Rb4CuBiBr3 (P-6m2)

This crystal was derived from Rb4CuAsBr3 (P-6m2; itself a randomly generated crystal) by replacing As by Bi.

How was it computed?
The geometry is from PBE (Quantum ESPRESSO, 45 Ry cutoff) under symmetry constraints. Values from the machine-learned potential PET-OMat-S follow a separate relaxation.

Computing times, on virtual CPUs of a shared server
Method | k-points | One run
PBE (Quantum ESPRESSO) | 4×4×7 | 2.3 min on 8 CPUs
r2SCAN+rVV10 (VASP) | 4×4×7 | not given
PET-OMat-S | n/a | under 1 s on 1 CPU
One run is the wall time to compute the 9-atom cell from scratch, at fixed geometry with those k-points, plus any analysis of its bands, orbitals and charges, which differs between methods.

A machine-learned potential finds that this structure, once disturbed, distorts and gains at least 110 meV per atom. The density of states is a broadened average over interpolated bands, and can be 20% or more from the value at the Fermi level itself. The formation energy's elemental references include the Br2 molecule.

Where are the atoms?
The crystal is hexagonal (P-6m2). Its primitive cell in fractional coordinates:
a, b, c = 10.3, 10.3, 4.781 Å; α, β, γ = 90°, 90°, 120°
Cu 0 0 0
Bi 0 0 0.5
Br 0.5059 0.4941 0
Br 0.5059 0.0117 0
Br 0.9883 0.4941 0
Rb 0.3973 0.1986 0.5
Rb 0.3333 0.6667 0.5
Rb 0.8014 0.6027 0.5
Rb 0.8014 0.1986 0.5

What does the calculation predict?
Formation energy (eV/atom): PBE gives −1.044, PET-OMat-S gives −1.045
Volume per atom (Å³): PBE gives 48.80, PET-OMat-S gives 49.41
Density of states at E_F (states/eV per atom): PBE gives 0.31

It has no band gap in PBE, and the states at the Fermi level are mainly Bi p.

What is known of its stability?
At 0 K, PET-OMat-S finds it unstable, with imaginary vibration at the zone centre (down to 62i cm⁻¹).